Computed properties of Mg2Ag3Hg (P-3m1)

This crystal was built from Mg2Ag3In (P-3m1; itself a constructed crystal) by replacing In by Hg.

We optimised the atoms and lattice with plane-wave r2SCAN in our DFT code, keeping the symmetry. For comparison we relaxed it with PBEsol (our DFT code) and the machine-learned potential MACE-MPA-0.

Computing times, on virtual CPUs of a shared Intel Xeon server
Method | k-points | One run
r2SCAN (our DFT code) | 9×9×7 | 91 s on 1 CPU
r2SCAN (VASP) | 9×9×7 | not given
PBEsol (our DFT code) | 9×9×7 | 60 s on 1 CPU
OFR2 (VASP) | 9×9×7 | not given
r2SCAN+SOC (our DFT code) | 9×9×7 | 1.9 min on 2 CPUs
HSE06 (our DFT code) | 9×9×7 | 2 min on 8 CPUs
MACE-MPA-0 | n/a | under 1 s on 1 CPU
One run is the wall time to compute the 6-atom cell from scratch, at fixed geometry with those k-points, plus any analysis of its bands, orbitals and charges, which differs between methods.

The density of states is a broadened average over interpolated bands, and can be 20% or more from the value at the Fermi level itself.

Property | Method and value
Formation energy (eV/atom) | r2SCAN gives −0.133, PBEsol gives −0.195, MACE-MPA-0 gives −0.154
Volume per atom (Å³) | r2SCAN gives 18.28, PBEsol gives 17.84, MACE-MPA-0 gives 18.83
Bulk modulus (GPa) | MACE-MPA-0 gives 63
Density of states within 0.4 eV of E_F (states/eV per atom) | r2SCAN gives 0.25, PBEsol gives 0.26

It has no band gap in r2SCAN. It has none in HSE06 either.

At 0 K, MACE-MPA-0 finds no imaginary vibration in a supercell of 48 atoms.

data_Mg2Ag3Hg
_symmetry_space_group_name_H-M 'P-3m1'
_symmetry_Int_Tables_number 164
_cell_length_a 4.676
_cell_length_b 4.676
_cell_length_c 5.792
_cell_angle_alpha 90
_cell_angle_beta 90
_cell_angle_gamma 120
loop_
_atom_site_label
_atom_site_fract_x
_atom_site_fract_y
_atom_site_fract_z
Mg1 0.3333 0.6667 0.1842
Ag1 0 0 0
Ag2 0.6667 0.3333 0.3075
Hg1 0 0 0.5